Relaxed structures from a DFT study of interstitial Ni at the threading mixed (a+c) dislocation in GaN (P63mc)

They can include metastable forms and reference structures, such as a clean host or a free molecule. Learned potentials proposed many of the starting structures, and made any amorphous part.

The defect in the dipole's cell (Ga336N336Ni), relaxed in r2SCAN with forces of up to 0.10 eV/Å left:
673
Lattice="19.2073 -19.3712 2.4399 18.9034 19.3712 -3.2153 0 0 10.3674" pbc="T T T"
N 13.733 12.065 -2.014
N 21.72 9.221 -1.769
N 16.978 11.988 -1.803
N 23.351 12.001 -1.784
N 20.189 11.985 -1.728
N 15.496 14.833 -1.697
N 18.753 14.766 -1.607
N 21.941 14.766 -1.612
Ga 28.037 7.468 -1.529
Ga 13.691 10.157 -1.479
Ga 26.455 10.175 -1.381
N 20.638 17.539 -1.403
N 17.454 17.567 -1.399
Ga 15.303 7.286 -1.349
Ga 26.607 4.732 -1.16
Ga 24.911 7.436 -1.217
Ga 16.91 10.112 -1.228
Ga 23.307 10.166 -1.176
Ga 15.366 12.938 -1.215
Ga 24.949 12.925 -1.181
Ga 18.552 7.349 -1.126
Ga 21.757 7.395 -1.088
Ga 20.126 10.135 -1.126
Ga 18.596 12.897 -1.079
Ga 21.791 12.911 -1.068
Ga 23.494 4.664 -0.964
Ga 20.326 4.617 -0.923
Ga 17.174 15.692 -0.939
Ga 20.38 15.674 -0.904
Ga 25.42 1.944 -0.751
Ga 28.565 2.093 -0.827
Ga 22.278 1.875 -0.668
Ga 19.086 18.448 -0.683
Ga 35.337 0.954 -0.616
Ga 32.219 1.205 -0.609
Ga 19.126 1.828 -0.643
N 32.554 4.764 -0.41
N 7.083 4.649 -0.269
Ga 12.847 0.542 -0.129
Ga 34.16 3.76 -0.128
N 10.359 4.581 -0.094
Ga 9.883 0.847 0.037
Ga 6.735 0.919 0.05
N 8.869 7.409 -0.043
Ga 3.571 0.924 0.065
Ga 29.423 -3.54 0.182
N 29.551 4.816 0.236
N 10.541 10.234 0.15
N 31.308 -4.365 0.28
Ga 16.787 -3.797 0.299
Ga 5.446 3.703 0.272
Ga 8.657 3.671 0.344
N 12.126 7.324 0.258
N 13.736 4.4 0.432
N 27.981 7.487 0.408
Ga 7.215 6.479 0.464
N 13.743 10.162 0.489
Ga 11.931 3.578 0.573
N 15.337 7.273 0.622
N 26.411 10.195 0.563
N 12.207 -4.765 0.716
Ga 31.177 4.075 0.69
Ga 10.431 6.419 0.665
N 24.889 7.433 0.728
N 16.934 10.112 0.736
N 15.416 12.954 0.75
Ga 15.401 -6.584 0.818
N 26.581 4.715 0.78
N 18.569 7.328 0.836
N 20.125 10.137 0.829
N 23.285 10.176 0.773
N 24.906 12.955 0.767
N 10.65 -7.429 0.872
Ga 31.301 -6.25 0.866
N 17.12 4.502 0.927
Ga 29.607 6.625 0.857
N 21.756 7.385 0.865
Ga 12.093 9.207 0.921
N 18.599 12.914 0.88
N 21.768 12.934 0.885
N 33.459 -1.686 1.036
N 20.348 4.587 1.035
N 23.498 4.648 0.985
Ga 28.023 9.289 1.044
N 17.203 15.729 1.017
N 20.361 15.71 1.05
N 28.621 2.039 1.112
Ga 13.679 6.287 1.051
N 7.559 -7.377 1.231
Ga 13.849 -4.052 1.175
N 25.432 1.935 1.204
Ga 15.296 9.159 1.238
Ga 13.739 12.029 1.177
Ga 12.283 -6.576 1.322
N 9.232 -4.659 1.263
N 30.274 -0.467 1.312
N 35.348 1.017 1.345
N 32.234 1.343 1.313
N 15.996 1.645 1.342
N 19.147 1.786 1.315
N 22.298 1.851 1.288
Ga 26.499 6.554 1.289
Ga 24.885 9.262 1.334
N 19.06 18.495 1.27
Ga 33.09 -3.572 1.36
N 27.165 -0.7 1.439
Ga 28.178 3.864 1.368
Ga 16.958 6.394 1.419
Ga 18.526 9.193 1.432
Ga 16.97 11.965 1.417
Ga 23.355 11.999 1.45
Ga 10.699 -9.23 1.484
N 6.171 -4.599 1.502
Ga 20.19 6.453 1.549
Ga 23.365 6.498 1.505
Ga 21.725 9.232 1.462
Ga 20.181 11.975 1.5
Ga 15.558 14.785 1.506
N 11.2 -1.979 1.559
N 21.038 -0.954 1.623
N 24.163 -0.894 1.564
Ga 15.578 3.519 1.575
Ga 25.105 3.776 1.645
Ga 18.756 14.742 1.614
Ga 21.932 14.751 1.617
N 8.062 -1.842 1.688
N 14.752 -1.365 1.691
N 17.88 -1.051 1.702
Ga 18.795 3.656 1.733
Ga 21.979 3.711 1.745
Ga 9.172 -6.496 1.773
Ga 10.836 -3.817 1.844
N 26.041 -3.631 1.85
N 4.903 -1.825 1.774
Ga 35.127 -0.874 1.777
N 12.826 0.574 1.801
N 34.139 3.858 1.806
Ga 17.453 17.531 1.827
Ga 20.62 17.516 1.824
N 22.957 -3.701 1.889
Ga 32.081 -0.6 1.856
Ga 27.072 1.134 1.931
N 19.841 -3.746 1.989
N 29.018 -3.339 2.018
Ga 28.819 -1.428 2.043
N 3.596 0.948 2.02
N 6.759 0.947 2.004
N 9.896 0.889 1.988
Ga 20.779 0.919 2.047
Ga 23.928 0.976 1.993
Ga 30.345 1.481 1.974
N 23.068 -14.722 2.129
N 24.805 -6.453 2.138
Ga 7.776 -3.701 2.137
Ga 17.652 0.836 2.087
Ga 33.844 2.003 2.135
N 19.894 -14.725 2.192
N 23.268 -9.226 2.246
N 21.613 -6.489 2.162
N 16.758 -3.88 2.235
Ga 14.648 0.581 2.241
N 5.471 3.726 2.23
N 21.628 -11.982 2.264
N 24.829 -11.965 2.255
N 20.09 -9.252 2.343
N 26.488 -9.198 2.318
N 28.041 -6.41 2.282
Ga 4.644 -3.684 2.269
Ga 22.662 -1.83 2.332
Ga 25.79 -1.75 2.284
N 8.686 3.705 2.306
N 16.768 -14.672 2.373
N 18.469 -11.977 2.419
N 18.469 -6.54 2.352
Ga 19.526 -1.88 2.411
Ga 12.873 -1.393 2.399
Ga 9.707 -0.997 2.387
N 7.237 6.497 2.424
Ga 19.61 -18.455 2.542
Ga 16.377 -2.034 2.517
Ga 3.353 -0.919 2.507
Ga 6.525 -0.923 2.461
N 11.96 3.6 2.53
N 31.063 3.787 2.508
N 16.937 -9.261 2.602
Ga 24.562 -4.575 2.614
Ga 27.624 -4.532 2.564
N 10.465 6.433 2.631
Ga 21.475 -15.683 2.73
N 15.332 -11.943 2.733
Ga 21.449 -4.623 2.656
Ga 11.561 1.704 2.719
Ga 2.045 1.848 2.746
Ga 8.385 1.825 2.735
Ga 5.214 1.857 2.722
Ga 18.332 -15.684 2.837
Ga 23.232 -7.371 2.817
N 15.342 -6.56 2.756
Ga 18.372 -4.685 2.836
Ga 32.679 4.697 2.835
N 29.546 6.567 2.792
Ga 20.061 -12.922 2.935
Ga 23.224 -12.904 2.854
Ga 21.697 -10.153 2.926
Ga 24.877 -10.121 2.908
Ga 20.085 -7.414 2.929
Ga 26.438 -7.33 2.887
N 31.409 -6.246 2.873
N 12.13 9.188 2.893
N 13.791 -9.238 2.994
N 13.728 -3.776 2.993
Ga 7.101 4.623 2.952
N 13.74 6.29 3.029
N 27.976 9.261 2.984
Ga 18.552 -10.168 3.103
Ga 28.095 -10.095 3.056
Ga 10.36 4.535 3.117
N 13.818 11.959 3.146
Ga 16.936 -12.896 3.163
N 12.207 -11.889 3.175
Ga 16.969 -7.443 3.217
Ga 29.725 -7.231 3.199
N 26.45 6.506 3.233
Ga 8.854 7.39 3.171
N 15.348 9.13 3.208
N 12.22 -6.522 3.262
Ga 15.315 -4.721 3.316
N 33.236 -3.543 3.333
N 28.093 3.763 3.307
N 24.861 9.243 3.28
Ga 10.499 10.203 3.349
Ga 15.415 -10.146 3.429
N 10.643 -9.199 3.425
N 16.992 6.366 3.385
N 18.55 9.182 3.392
N 21.725 9.218 3.415
N 17.011 11.964 3.381
N 23.357 12 3.399
N 15.537 3.518 3.521
Ga 29.681 4.773 3.46
N 20.188 6.426 3.505
N 23.339 6.464 3.455
Ga 12.083 7.293 3.466
N 20.203 11.978 3.455
N 15.651 14.796 3.474
Ga 13.828 -12.808 3.567
N 25.054 3.717 3.591
N 18.805 14.755 3.574
N 21.96 14.764 3.57
Ga 13.844 -7.441 3.656
N 9.113 -6.456 3.716
N 35.125 -0.824 3.728
N 18.765 3.62 3.692
N 21.939 3.667 3.699
Ga 13.766 4.415 3.665
Ga 28.039 7.469 3.652
Ga 13.727 10.099 3.708
N 10.741 -3.734 3.779
N 32.109 -0.583 3.778
Ga 15.314 7.266 3.837
Ga 26.456 10.176 3.802
N 20.655 17.538 3.781
N 17.493 17.559 3.788
Ga 12.272 -10.1 3.851
Ga 31.615 -4.468 3.874
N 28.808 -1.444 3.943
N 27.048 1.066 3.895
N 30.301 1.362 3.921
Ga 12.355 -4.721 3.963
Ga 29.376 -3.299 4.039
N 17.61 0.792 4.037
N 20.736 0.869 4.001
N 23.886 0.924 3.951
Ga 26.612 4.733 4.021
Ga 24.913 7.437 3.967
Ga 16.924 10.096 3.958
Ga 23.31 10.165 4.007
Ga 15.405 12.911 3.961
Ga 24.953 12.925 4.003
Ga 10.716 -7.408 4.117
N 7.712 -3.651 4.082
N 33.827 2.079 4.092
Ga 17.085 4.548 4.143
Ga 18.558 7.342 4.059
Ga 21.76 7.394 4.097
Ga 20.133 10.13 4.058
Ga 18.614 12.889 4.103
Ga 21.798 12.91 4.116
N 4.599 -3.644 4.219
N 25.782 -1.808 4.244
N 14.612 0.551 4.174
Ga 23.496 4.666 4.223
N 22.632 -1.881 4.287
Ga 33.483 -1.751 4.273
N 12.822 -1.323 4.335
N 9.65 -0.945 4.346
Ga 28.606 2.098 4.35
Ga 20.329 4.615 4.262
Ga 17.244 15.68 4.253
Ga 20.405 15.672 4.281
N 19.484 -1.936 4.366
N 6.471 -0.876 4.416
Ga 25.424 1.959 4.448
N 19.63 -18.422 4.498
Ga 7.586 -7.376 4.472
Ga 9.263 -4.684 4.507
N 27.84 -4.489 4.546
N 16.38 -2.113 4.467
N 3.31 -0.876 4.461
Ga 32.18 1.238 4.548
Ga 19.129 1.827 4.542
Ga 22.282 1.879 4.518
Ga 19.105 18.448 4.502
N 21.426 -4.66 4.608
N 24.615 -4.598 4.576
Ga 30.311 -0.557 4.556
Ga 35.337 0.956 4.564
Ga 15.979 1.718 4.565
N 21.495 -15.659 4.683
Ga 6.169 -4.615 4.738
Ga 27.274 -0.721 4.748
N 11.5 1.787 4.677
N 1.999 1.89 4.699
N 5.171 1.897 4.677
N 8.347 1.872 4.691
N 18.34 -15.648 4.787
N 23.237 -12.884 4.808
N 23.225 -7.38 4.772
N 26.481 -7.31 4.849
N 18.304 -4.741 4.78
Ga 11.15 -2.067 4.793
Ga 24.178 -0.868 4.796
N 32.605 4.821 4.769
N 20.057 -12.903 4.885
N 21.688 -10.148 4.877
N 24.893 -10.107 4.866
N 20.046 -7.43 4.876
Ga 8.033 -1.876 4.915
Ga 14.73 -1.281 4.93
Ga 17.87 -0.991 4.925
Ga 21.035 -0.918 4.854
N 7.083 4.647 4.914
N 18.52 -10.164 5.047
N 28.121 -10.102 5.021
Ga 4.879 -1.847 5.002
N 16.911 -12.867 5.105
Ga 22.991 -3.665 5.128
Ga 26.208 -3.602 5.118
Ga 12.848 0.541 5.055
Ga 34.172 3.771 5.052
N 10.36 4.577 5.089
N 8.867 7.398 5.139
N 16.903 -7.47 5.159
N 29.77 -7.27 5.176
Ga 19.85 -3.705 5.225
Ga 9.883 0.847 5.221
Ga 3.573 0.924 5.249
Ga 6.736 0.919 5.233
Ga 18.09 -17.514 5.253
N 15.2 -4.81 5.252
N 10.539 10.19 5.324
Ga 19.952 -14.757 5.425
Ga 23.107 -14.745 5.358
N 15.363 -10.156 5.369
Ga 21.627 -6.457 5.392
Ga 24.813 -6.413 5.355
N 29.526 4.841 5.405
N 12.129 7.311 5.441
N 13.768 -12.833 5.505
Ga 21.663 -11.987 5.497
Ga 24.844 -11.964 5.48
Ga 23.283 -9.206 5.477
Ga 26.491 -9.165 5.541
Ga 28.077 -6.29 5.49
Ga 16.79 -3.795 5.483
Ga 5.446 3.702 5.456
Ga 8.657 3.669 5.528
Ga 16.857 -14.713 5.616
Ga 20.124 -9.237 5.579
N 13.771 -7.474 5.595
Ga 18.499 -6.508 5.591
N 13.739 4.395 5.617
Ga 7.213 6.475 5.648
N 27.972 7.494 5.592
Ga 18.529 -11.988 5.659
N 13.753 10.137 5.682
N 26.408 10.198 5.747
N 12.21 -10.126 5.79
Ga 16.991 -9.264 5.843
N 31.847 -4.663 5.768
Ga 11.932 3.575 5.757
Ga 31.189 4.204 5.798
Ga 10.431 6.413 5.849
N 15.342 7.263 5.809
N 12.209 -4.764 5.9
N 24.891 7.429 5.913
N 16.936 10.107 5.922
N 15.403 12.942 5.93
Ga 15.408 -11.967 5.97
Ga 15.404 -6.582 6.001
Ni 30.691 -3.227 5.991
N 26.587 4.703 5.964
Ga 29.597 6.644 6.038
N 18.573 7.326 6.021
N 20.127 10.135 6.014
N 23.286 10.175 5.957
N 24.904 12.957 5.951
N 10.652 -7.427 6.055
Ga 31.404 -6.461 6.132
N 17.126 4.498 6.113
N 21.762 7.38 6.05
Ga 12.096 9.191 6.104
N 18.596 12.912 6.063
N 21.766 12.933 6.069
Ga 13.852 -9.262 6.237
N 33.548 -1.703 6.231
N 20.357 4.583 6.221
N 23.516 4.632 6.173
Ga 13.681 6.282 6.235
Ga 28.02 9.295 6.228
N 17.175 15.716 6.215
N 20.352 15.708 6.237
N 30.429 -1.287 6.316
N 28.717 2.017 6.315
Ga 12.279 -11.92 6.418
N 7.562 -7.376 6.414
N 9.235 -4.658 6.447
Ga 13.85 -4.052 6.358
N 25.504 1.887 6.405
Ga 15.299 9.151 6.427
Ga 13.735 12.008 6.382
Ga 12.284 -6.575 6.506
N 35.352 1.007 6.524
N 32.157 1.229 6.507
N 16.003 1.643 6.526
N 19.161 1.783 6.501
N 22.327 1.841 6.475
Ga 28.178 3.846 6.544
Ga 26.5 6.547 6.473
Ga 24.885 9.259 6.517
N 19.051 18.491 6.456
Ga 33.324 -3.612 6.602
Ga 16.961 6.39 6.605
Ga 18.527 9.192 6.616
Ga 21.727 9.229 6.646
Ga 16.964 11.967 6.597
Ga 23.354 11.998 6.634
Ga 10.699 -9.228 6.667
N 6.178 -4.6 6.685
N 11.203 -1.978 6.743
N 24.234 -0.914 6.75
N 27.406 -0.857 6.706
Ga 20.194 6.45 6.733
Ga 23.371 6.488 6.689
Ga 20.179 11.975 6.683
Ga 15.507 14.773 6.706
N 21.071 -0.959 6.81
Ga 15.58 3.517 6.759
Ga 25.127 3.744 6.83
Ga 18.741 14.74 6.801
Ga 21.926 14.75 6.802
N 8.065 -1.842 6.871
N 14.758 -1.363 6.876
N 17.894 -1.053 6.886
Ga 18.802 3.652 6.917
Ga 21.99 3.703 6.929
Ga 9.174 -6.495 6.957
Ga 10.838 -3.816 7.028
N 4.91 -1.825 6.957
Ga 35.165 -0.882 6.963
Ga 32.063 -0.692 7.035
N 12.83 0.575 6.984
N 34.119 3.814 6.986
Ga 17.438 17.527 7.011
Ga 20.614 17.515 7.009
N 23.04 -3.704 7.082
N 26.307 -3.676 7.09
Ga 27.188 1.04 7.105
N 18.043 -17.462 7.207
N 19.873 -3.745 7.175
N 3.598 0.948 7.204
N 6.761 0.947 7.188
N 9.898 0.89 7.172
Ga 20.798 0.915 7.231
Ga 23.969 0.958 7.178
N 23.07 -14.72 7.313
N 21.628 -6.485 7.343
N 24.828 -6.457 7.312
Ga 7.78 -3.7 7.321
Ga 17.661 0.835 7.271
Ga 30.485 1.901 7.283
Ga 33.827 1.947 7.297
N 19.899 -14.722 7.375
N 21.631 -11.978 7.448
N 24.831 -11.963 7.438
N 23.274 -9.22 7.431
N 16.772 -3.878 7.419
Ga 14.652 0.582 7.425
N 5.471 3.726 7.414
N 20.096 -9.246 7.526
N 26.498 -9.195 7.501
N 18.478 -6.535 7.534
N 28.095 -6.423 7.473
Ga 4.654 -3.684 7.453
Ga 22.709 -1.833 7.516
Ga 25.88 -1.792 7.457
Ga 29.031 -1.803 7.487
N 8.687 3.706 7.49
N 16.782 -14.662 7.561
N 18.476 -11.97 7.604
Ga 19.547 -1.88 7.594
Ga 12.877 -1.392 7.583
Ga 9.709 -0.996 7.571
Ga 6.529 -0.923 7.645
N 31.044 3.793 7.617
N 7.235 6.495 7.609
Ga 19.611 -18.453 7.725
N 29.813 -3.69 7.677
Ga 16.387 -2.033 7.7
Ga 3.362 -0.918 7.692
N 11.96 3.602 7.714
N 16.945 -9.251 7.785
Ga 21.497 -4.618 7.835
Ga 24.698 -4.575 7.78
N 10.466 6.436 7.815
Ga 21.478 -15.682 7.913
N 15.35 -11.921 7.913
N 15.346 -6.556 7.939
Ga 28.057 -4.546 7.937
Ga 11.563 1.705 7.903
Ga 2.046 1.848 7.929
Ga 8.387 1.825 7.918
Ga 5.215 1.857 7.906
Ga 18.339 -15.683 8.021
Ga 23.226 -12.902 8.036
Ga 23.247 -7.36 8
Ga 26.459 -7.315 8.047
Ga 18.39 -4.68 8.018
Ga 32.688 4.667 8.029
N 29.546 6.558 7.975
Ga 20.066 -12.919 8.119
Ga 21.702 -10.149 8.109
Ga 24.882 -10.116 8.088
Ga 20.094 -7.407 8.112
N 31.397 -6.398 8.081
Ga 7.101 4.622 8.136
N 12.123 9.199 8.078
Ga 28.091 -10.112 8.24
N 13.795 -9.232 8.178
N 13.732 -3.775 8.176
N 13.737 6.297 8.213
N 27.975 9.258 8.168
Ga 16.943 -12.889 8.347
Ga 18.557 -10.163 8.286
Ga 10.361 4.537 8.301
N 12.211 -11.882 8.362
Ga 16.976 -7.435 8.401
Ga 29.709 -7.304 8.394
N 12.221 -6.52 8.445
N 26.449 6.502 8.416
Ga 8.854 7.389 8.356
N 15.32 9.166 8.397
Ga 15.322 -4.717 8.497
N 33.189 -3.565 8.535
N 28.092 3.758 8.486
N 24.859 9.243 8.463
Ga 10.497 10.205 8.545
Ga 15.425 -10.131 8.613
N 10.642 -9.196 8.608
N 16.983 6.378 8.569
N 23.337 6.461 8.638
N 18.538 9.192 8.576
Ga 31.406 -4.47 8.671
N 15.534 3.521 8.703
Ga 29.666 4.783 8.674
N 20.183 6.429 8.689
Ga 12.083 7.301 8.651
Ga 13.851 -12.767 8.755
Ga 13.847 -7.436 8.839
N 25.056 3.706 8.773
Ga 13.765 4.42 8.848
N 9.112 -6.454 8.9
N 35.105 -0.831 8.919
N 18.761 3.623 8.875
N 21.937 3.664 8.882
Ga 12.273 -10.091 9.033
N 10.741 -3.733 8.963
N 32.06 -0.606 8.971
N 27.049 1.026 9.046
Ga 12.358 -4.719 9.146
N 23.881 0.911 9.132
N 30.292 1.388 9.106
N 17.607 0.791 9.22
N 20.733 0.866 9.183
N 33.831 2.064 9.246
Ga 10.717 -7.405 9.3
N 7.71 -3.651 9.266
Ga 17.08 4.554 9.325
N 4.596 -3.644 9.404
N 25.766 -1.84 9.402
Ga 33.455 -1.771 9.44
N 28.879 -1.702 9.423
N 14.611 0.551 9.358
N 19.48 -1.939 9.547
N 22.626 -1.889 9.467
N 12.821 -1.323 9.518
N 9.649 -0.944 9.53
N 16.377 -2.115 9.65
N 3.306 -0.876 9.646
N 6.469 -0.876 9.6
N 19.632 -18.422 9.682
Ga 7.584 -7.374 9.656
Ga 9.263 -4.683 9.691
N 24.601 -4.625 9.731
Ga 15.978 1.719 9.748
N 21.418 -4.668 9.785
Ga 30.279 -0.506 9.765
N 21.492 -15.659 9.867
Ga 6.166 -4.614 9.923
N 27.871 -4.562 9.892
Ga 27.254 -0.745 9.891
N 11.499 1.789 9.861
N 1.997 1.889 9.883
N 5.171 1.898 9.861
N 8.347 1.873 9.875
N 18.335 -15.653 9.971
N 23.232 -12.889 9.991
N 24.881 -10.12 10.047
N 23.213 -7.386 9.956
N 26.44 -7.346 10.015
N 18.3 -4.745 9.962
Ga 11.149 -2.067 9.977
Ga 21.03 -0.921 10.035
Ga 24.172 -0.878 9.978
N 20.052 -12.906 10.069
N 21.682 -10.152 10.06
N 20.039 -7.435 10.06
Ga 8.031 -1.875 10.099
Ga 14.728 -1.281 10.113
Ga 17.867 -0.992 10.108
N 18.514 -10.172 10.232
N 28.116 -10.105 10.208
Ga 4.876 -1.847 10.187
N 16.899 -12.883 10.29
N 16.898 -7.475 10.344
Ga 22.983 -3.675 10.299
Ga 26.16 -3.617 10.272
Ga 18.089 -17.517 10.437
N 29.729 -7.286 10.369
N 15.197 -4.813 10.434
Ga 19.846 -3.709 10.406
Ga 23.105 -14.748 10.542
Ga 24.797 -6.424 10.541
Ga 19.948 -14.76 10.61
N 15.357 -10.169 10.555
Ga 21.618 -6.461 10.576
N 13.757 -12.863 10.695
Ga 21.659 -11.991 10.681
Ga 24.839 -11.972 10.664
Ga 23.275 -9.212 10.658
Ga 26.474 -9.187 10.721
Ga 28.02 -6.4 10.693
Ga 16.843 -14.733 10.797
Ga 18.52 -11.997 10.842
Ga 20.118 -9.242 10.763
N 13.769 -7.478 10.779
Ga 18.494 -6.511 10.776
N 12.209 -10.132 10.972
Ga 16.986 -9.27 11.028
Ga 15.401 -11.981 11.16
Ga 13.85 -9.265 11.422
Ga 12.278 -11.924 11.605
N 18.041 -17.466 12.391
